Relaxed structures: In0.4375Ga0.5625Sb/In0.3125Al0.375Ga0.3125Sb on In0.125Al0.875Sb(001)

Each layer is strained to the substrate's lattice, and an alloy is one quasirandom cell.

Bulk In0.4375Ga0.5625Sb, strained in its (001) plane (9 Ga, 7 In and 16 Sb atoms), relaxed in r2SCAN+rVV10:
32
Lattice="8.7823 0 0 0 8.7823 0 0 0 12.74" pbc="T T T"
In 8.747 4.431 0.843
In 8.75 8.742 0.842
Ga 4.43 4.423 0.856
Ga 4.432 8.743 0.862
Sb 2.293 4.492 2.389
Sb 2.283 8.678 2.412
Sb 6.507 -0.001 2.52
Sb 6.489 4.392 2.497
In 2.238 2.207 4.004
Ga 6.532 2.211 4.015
Ga 2.247 6.571 4.002
Ga 6.543 6.572 4.008
Sb 0.003 6.509 5.446
Sb 8.678 2.285 5.55
Sb 4.395 6.585 5.571
Sb 4.486 2.192 5.674
Ga 4.418 4.422 7.115
Ga 8.741 4.433 7.102
Ga 4.43 8.746 7.118
In 8.748 8.754 7.121
Sb 2.199 4.394 8.562
Sb 2.303 0.003 8.651
Sb 6.566 4.49 8.675
Sb 6.482 8.684 8.764
In 2.265 2.222 10.327
In 6.527 2.218 10.33
In 2.253 6.564 10.324
Ga 6.522 6.564 10.323
Sb 8.678 6.585 11.821
Sb 0.007 2.196 11.939
Sb 4.491 6.57 12.03
Sb 4.397 2.203 12.146

Bulk In0.3125Al0.375Ga0.3125Sb, strained in its (001) plane (6 Al, 5 Ga, 5 In and 16 Sb atoms), relaxed in r2SCAN+rVV10:
32
Lattice="8.7823 0 0 0 8.7823 0 0 0 12.6216" pbc="T T T"
Al 0.021 0.002 0.789
Ga 4.368 0 0.789
Ga 0.02 4.39 0.789
Ga 4.368 4.389 0.789
Sb 2.201 0.011 2.334
Sb 2.182 4.381 2.346
Sb 6.597 4.474 2.268
Sb 6.578 8.698 2.254
Al 2.179 2.185 3.867
In 6.605 2.186 3.876
Al 2.182 6.598 3.87
Ga 6.6 6.598 3.862
Sb 4.296 2.198 5.423
Sb 4.403 6.587 5.359
Sb 8.771 6.669 5.434
Sb 0.098 2.111 5.5
In 0.027 4.398 7.095
In 4.365 4.401 7.1
Al 0.024 8.777 7.1
In 4.367 8.775 7.105
Sb 6.668 0.092 8.691
Sb 6.586 4.299 8.765
Sb 2.111 8.77 8.775
Sb 2.198 4.401 8.852
Al 2.185 2.18 10.329
Ga 6.598 2.18 10.335
Al 2.185 6.6 10.325
In 6.597 6.604 10.325
Sb 4.4 2.182 11.867
Sb 8.774 2.203 11.879
Sb 0.092 6.58 11.932
Sb 4.302 6.597 11.919

A superlattice of the two layers (9 Al, 23 Ga, 16 In and 48 Sb atoms), relaxed in r2SCAN:
96
Lattice="8.7823 0 0 0 8.7823 0 0 0 38.0424" pbc="T T T"
Ga 4.4 4.431 0.773
In 8.767 4.44 0.789
Ga 4.398 8.736 0.812
In 8.767 8.728 0.791
Sb 6.479 4.395 2.413
Sb 2.296 4.496 2.362
Sb 2.276 8.672 2.397
Sb 6.499 8.777 2.446
In 2.234 2.21 3.977
Ga 6.525 2.213 3.953
Ga 2.247 6.567 3.985
Ga 6.536 6.57 3.951
Sb 8.772 6.51 5.416
Sb 8.665 2.286 5.513
Sb 4.403 6.583 5.545
Sb 4.49 2.193 5.64
Ga 4.421 4.42 7.096
Ga 8.733 4.433 7.076
Ga 4.433 8.748 7.098
In 8.743 8.756 7.101
Sb 2.196 4.394 8.545
Sb 2.303 0.004 8.639
Sb 6.566 4.488 8.664
Sb 6.48 8.685 8.756
In 2.269 2.226 10.324
In 6.528 2.22 10.329
In 2.252 6.563 10.322
Ga 6.518 6.561 10.32
Sb 8.674 6.585 11.827
Sb 0.007 2.194 11.942
Sb 4.491 6.564 12.04
Sb 4.401 2.212 12.155
Ga 4.436 4.423 13.634
In 8.74 4.428 13.593
Ga 4.436 8.746 13.608
In 8.741 8.742 13.594
Sb 2.28 4.492 15.154
Sb 2.286 8.679 15.152
Sb 6.498 0.001 15.287
Sb 6.504 4.389 15.29
In 2.227 2.198 16.758
Ga 6.537 2.2 16.816
Ga 2.239 6.582 16.754
Ga 6.548 6.583 16.798
Sb 0.02 6.584 18.24
Sb 4.374 6.58 18.34
Sb 8.698 2.208 18.358
Sb 4.46 2.204 18.455
Ga -0.001 4.438 19.827
Al 0 8.748 19.822
Ga 4.391 4.432 19.921
Ga 4.392 8.744 19.886
Sb 2.161 4.408 21.409
Sb 6.62 4.501 21.384
Sb 6.597 8.673 21.357
Sb 2.186 8.769 21.383
Al 2.171 2.183 22.914
In 6.618 2.184 22.961
Al 2.174 6.603 22.966
Ga 6.613 6.602 22.996
Sb 4.288 2.198 24.493
Sb 4.395 6.589 24.465
Sb 0.113 2.109 24.588
Sb 0.002 6.673 24.555
Al 0.032 0.004 26.207
In 4.363 0.003 26.208
In 0.035 4.391 26.2
In 4.361 4.393 26.203
Sb 6.675 0.096 27.797
Sb 6.592 4.297 27.875
Sb 2.108 8.771 27.891
Sb 2.196 4.399 27.971
Al 2.178 2.178 29.448
In 6.613 6.606 29.445
Ga 6.61 2.178 29.455
Al 2.178 6.602 29.451
Sb -0.001 2.198 31.026
Sb 4.398 2.174 30.965
Sb 4.305 6.604 31.028
Sb 0.098 6.582 31.092
Ga 4.367 0.007 32.529
Ga 4.368 4.381 32.494
Al 0.031 0.007 32.587
Ga 0.029 4.38 32.581
Sb 6.554 4.456 34.007
Sb 6.555 8.711 34.021
Sb 2.236 0.025 34.127
Sb 2.238 4.365 34.11
Al 2.241 6.584 35.632
Ga 6.532 6.583 35.59
Al 2.255 2.196 35.689
In 6.539 2.194 35.663
Sb 8.751 6.583 37.041
Sb 0.085 2.194 37.195
Sb 4.417 6.589 37.233
Sb 4.321 2.186 37.381
